Relaxed crystal structures

ZnTiF6 (R-3), relaxed in r2SCAN0:
{"group": "R-3", "cell": {"a": 5.198, "c": 13.413}, "sites": [["Zn", "3a", 0, 0, 0], ["Ti", "3b", 0, 0, 0.5], ["F", "18f", 0.014, 0.415, 0.2466]]}

YZn8Ti7F48 (R-3), relaxed in r2SCAN0:
{"group": "R-3", "cell": {"a": 10.392, "c": 27.107}, "sites": [["Y", "3a", 0, 0, 0], ["Zn", "6c", 0, 0, 0.2503], ["Zn", "18f", 0.0049, 0.5016, 0.2489], ["Ti", "3b", 0, 0, 0.5], ["Ti", "9d", 0.5, 0, 0.5], ["Ti", "9e", 0.5, 0, 0], ["F", "18f", 0.0006, 0.3002, 0.8692], ["F", "18f", 0.0032, 0.2979, 0.3717], ["F", "18f", 0.0106, 0.8007, 0.8749], ["F", "18f", 0.0116, 0.8077, 0.3741], ["F", "18f", 0.0224, 0.8442, 0.0459], ["F", "18f", 0.0307, 0.8724, 0.5398], ["F", "18f", 0.0441, 0.1755, 0.2927], ["F", "18f", 0.0459, 0.1734, 0.7932]]}

Zn8Ti7TaF48 (R-3), relaxed in r2SCAN0:
{"group": "R-3", "cell": {"a": 10.377, "c": 27.017}, "sites": [["Zn", "6c", 0, 0, 0.249], ["Zn", "18f", 0.0122, 0.503, 0.7487], ["Ti", "3a", 0, 0, 0], ["Ti", "9d", 0.5, 0, 0.5], ["Ti", "9e", 0.5, 0, 0], ["Ta", "3b", 0, 0, 0.5], ["F", "18f", 0.0009, 0.3014, 0.1282], ["F", "18f", 0.0031, 0.7084, 0.3724], ["F", "18f", 0.0064, 0.2093, 0.3739], ["F", "18f", 0.008, 0.2046, 0.8755], ["F", "18f", 0.0172, 0.1539, 0.0394], ["F", "18f", 0.0261, 0.1596, 0.5408], ["F", "18f", 0.0416, 0.8672, 0.7925], ["F", "18f", 0.0442, 0.8709, 0.2937]]}

YZn8Ti7F48 (R-3), relaxed in r2SCAN:
{"group": "R-3", "cell": {"a": 10.337, "c": 27.254}, "sites": [["Y", "3a", 0, 0, 0], ["Zn", "6c", 0, 0, 0.2504], ["Zn", "18f", 0.0043, 0.5007, 0.2492], ["Ti", "3b", 0, 0, 0.5], ["Ti", "9d", 0.5, 0, 0.5], ["Ti", "9e", 0.5, 0, 0], ["F", "18f", 0.0012, 0.3058, 0.8699], ["F", "18f", 0.0048, 0.3037, 0.3726], ["F", "18f", 0.0089, 0.8047, 0.8743], ["F", "18f", 0.0106, 0.8126, 0.3738], ["F", "18f", 0.0219, 0.8424, 0.0457], ["F", "18f", 0.028, 0.8686, 0.54], ["F", "18f", 0.0372, 0.1752, 0.2927], ["F", "18f", 0.0393, 0.1732, 0.7931]]}

Zn8GaTi7F48 (R-3), relaxed in r2SCAN0:
{"group": "R-3", "cell": {"a": 10.324, "c": 26.829}, "sites": [["Zn", "6c", 0, 0, 0.2499], ["Zn", "18f", 0.0026, 0.5009, 0.7494], ["Ga", "3a", 0, 0, 0], ["Ti", "3b", 0, 0, 0.5], ["Ti", "9d", 0.5, 0, 0.5], ["Ti", "9e", 0.5, 0, 0], ["F", "18f", 0.0068, 0.2044, 0.8733], ["F", "18f", 0.0069, 0.2045, 0.3732], ["F", "18f", 0.0069, 0.7046, 0.3734], ["F", "18f", 0.0075, 0.7047, 0.8734], ["F", "18f", 0.0269, 0.1594, 0.0402], ["F", "18f", 0.0354, 0.1613, 0.5401], ["F", "18f", 0.0375, 0.8638, 0.7934], ["F", "18f", 0.0379, 0.8642, 0.2934]]}

PrZn8Ti7F48 (R-3), relaxed in r2SCAN:
{"group": "R-3", "cell": {"a": 10.358, "c": 27.427}, "sites": [["Pr", "3a", 0, 0, 0], ["Zn", "6c", 0, 0, 0.2505], ["Zn", "18f", 0.0084, 0.5026, 0.2482], ["Ti", "3b", 0, 0, 0.5], ["Ti", "9d", 0.5, 0, 0.5], ["Ti", "9e", 0.5, 0, 0], ["F", "18f", 0.0021, 0.3013, 0.3716], ["F", "18f", 0.002, 0.6958, 0.132], ["F", "18f", 0.0104, 0.804, 0.875], ["F", "18f", 0.0126, 0.8149, 0.3741], ["F", "18f", 0.0181, 0.8313, 0.0482], ["F", "18f", 0.0239, 0.8666, 0.5399], ["F", "18f", 0.0405, 0.176, 0.2924], ["F", "18f", 0.0432, 0.1732, 0.793]]}

Zn8InTi7F48 (R-3), relaxed in r2SCAN0:
{"group": "R-3", "cell": {"a": 10.413, "c": 26.924}, "sites": [["Zn", "6c", 0, 0, 0.2502], ["Zn", "18f", 0.002, 0.5003, 0.2496], ["In", "3a", 0, 0, 0], ["Ti", "3b", 0, 0, 0.5], ["Ti", "9d", 0.5, 0, 0.5], ["Ti", "9e", 0.5, 0, 0], ["F", "18f", 0.004, 0.2994, 0.8716], ["F", "18f", 0.0061, 0.2982, 0.3729], ["F", "18f", 0.0081, 0.7986, 0.8738], ["F", "18f", 0.0091, 0.8029, 0.3738], ["F", "18f", 0.0288, 0.8569, 0.0435], ["F", "18f", 0.0338, 0.8745, 0.54], ["F", "18f", 0.0426, 0.1744, 0.2931], ["F", "18f", 0.0437, 0.1736, 0.7933]]}

Zn8ScTi7F48 (R-3), relaxed in r2SCAN0:
{"group": "R-3", "cell": {"a": 10.372, "c": 26.948}, "sites": [["Zn", "6c", 0, 0, 0.2501], ["Zn", "18f", 0.001, 0.4999, 0.2498], ["Sc", "3a", 0, 0, 0], ["Ti", "3b", 0, 0, 0.5], ["Ti", "9d", 0.5, 0, 0.5], ["Ti", "9e", 0.5, 0, 0], ["F", "18f", 0.0044, 0.3012, 0.8715], ["F", "18f", 0.0054, 0.2998, 0.3727], ["F", "18f", 0.0086, 0.8009, 0.8741], ["F", "18f", 0.0091, 0.8042, 0.3736], ["F", "18f", 0.0266, 0.8581, 0.0429], ["F", "18f", 0.0339, 0.874, 0.5399], ["F", "18f", 0.0412, 0.1746, 0.2931], ["F", "18f", 0.0418, 0.1735, 0.7933]]}

Zn8Ti7NbF48 (R-3), relaxed in r2SCAN0:
{"group": "R-3", "cell": {"a": 10.416, "c": 26.989}, "sites": [["Zn", "6c", 0, 0, 0.2499], ["Zn", "18f", 0.0032, 0.5016, 0.7492], ["Ti", "3a", 0, 0, 0], ["Ti", "9d", 0.5, 0, 0.5], ["Ti", "9e", 0.5, 0, 0], ["Nb", "3b", 0, 0, 0.5], ["F", "18f", 0.0042, 0.2985, 0.3716], ["F", "18f", 0.0049, 0.2974, 0.8724], ["F", "18f", 0.0086, 0.799, 0.3739], ["F", "18f", 0.0088, 0.8008, 0.8737], ["F", "18f", 0.0286, 0.864, 0.543], ["F", "18f", 0.0306, 0.8725, 0.0398], ["F", "18f", 0.0441, 0.1736, 0.2933], ["F", "18f", 0.0437, 0.1742, 0.7932]]}

Zn8HfTi7F48 (R-3), relaxed in r2SCAN0:
{"group": "R-3", "cell": {"a": 10.473, "c": 26.95}, "sites": [["Zn", "6c", 0, 0, 0.2502], ["Zn", "18f", 0.0044, 0.5022, 0.249], ["Hf", "3a", 0, 0, 0], ["Ti", "3b", 0, 0, 0.5], ["Ti", "9d", 0.5, 0, 0.5], ["Ti", "9e", 0.5, 0, 0], ["F", "18f", 0.0036, 0.2963, 0.8713], ["F", "18f", 0.0049, 0.2957, 0.3722], ["F", "18f", 0.0091, 0.7971, 0.8742], ["F", "18f", 0.0097, 0.8002, 0.3739], ["F", "18f", 0.0314, 0.8738, 0.5398], ["F", "18f", 0.0325, 0.864, 0.0426], ["F", "18f", 0.0459, 0.1744, 0.2931], ["F", "18f", 0.0469, 0.1736, 0.7933]]}

LaZn8Ti7F48 (R-3), relaxed in r2SCAN0:
{"group": "R-3", "cell": {"a": 10.415, "c": 27.454}, "sites": [["La", "3a", 0, 0, 0], ["Zn", "6c", 0, 0, 0.2502], ["Zn", "18f", 0.0092, 0.5041, 0.2475], ["Ti", "3b", 0, 0, 0.5], ["Ti", "9d", 0.5, 0, 0.5], ["Ti", "9e", 0.5, 0, 0], ["F", "18f", 0.0004, 0.2936, 0.3705], ["F", "18f", 0.0024, 0.7024, 0.1325], ["F", "18f", 0.0116, 0.7984, 0.8749], ["F", "18f", 0.0122, 0.8054, 0.3743], ["F", "18f", 0.0195, 0.8402, 0.0505], ["F", "18f", 0.0253, 0.8698, 0.5395], ["F", "18f", 0.0489, 0.1754, 0.2928], ["F", "18f", 0.0509, 0.1735, 0.7931]]}
